Relaxed point defects in La3SbTe2 (Immm)

Each is one defect in a periodic cell, named by the atoms that it adds and removes. Nearby atoms may have rearranged, and its site needn't be the most stable one. Unless it was free, the lattice is the bulk crystal's, which may come from another functional.

One Te vacancy (La24Sb8Te15), relaxed in r2SCAN+rVV10:
47
Lattice="-9.1741 6.4771 0 0 12.9542 0 0 25.9084 -13.78" pbc="T T T"
Sb -4.592 29.152 -13.77
La -9.155 32.385 -13.762
La -4.606 32.385 -13.762
La -0.004 32.385 -13.778
Sb -9.169 35.619 -13.77
Sb -4.592 35.619 -13.77
La -4.583 38.863 -13.778
Sb -9.169 42.107 -13.77
Te -2.286 25.908 -11.467
La -6.881 29.145 -11.536
La -2.294 29.147 -11.543
Te -2.301 32.385 -11.467
La -6.881 35.626 -11.536
La -2.294 35.624 -11.543
Te -6.881 38.863 -11.469
Te -4.59 22.666 -9.208
Te -9.171 29.151 -9.208
Te -4.59 29.151 -9.208
Te -9.171 35.62 -9.208
La -9.173 25.908 -9.13
La -4.588 25.908 -9.13
La -9.163 32.385 -9.145
La -4.598 32.385 -9.145
La -2.294 16.193 -6.906
Sb -6.881 19.431 -6.907
Sb -2.324 19.431 -6.917
La -6.881 22.666 -6.902
La -2.294 22.67 -6.906
Sb -6.881 25.908 -6.874
Sb -2.263 25.908 -6.917
La -6.881 29.151 -6.902
La -4.558 12.954 -4.661
La -9.163 19.431 -4.654
La -4.598 19.431 -4.654
La -0.029 19.431 -4.661
Te -0.002 9.715 -4.576
Te -4.586 16.192 -4.576
Te -0.002 16.193 -4.576
Te -4.586 22.67 -4.576
Te -2.326 6.477 -2.287
Te -6.881 12.954 -2.331
Te -2.261 12.954 -2.287
Te -6.881 19.431 -2.307
La -6.881 9.713 -2.219
La -2.294 9.716 -2.218
La -6.881 16.196 -2.219
La -2.294 16.193 -2.218
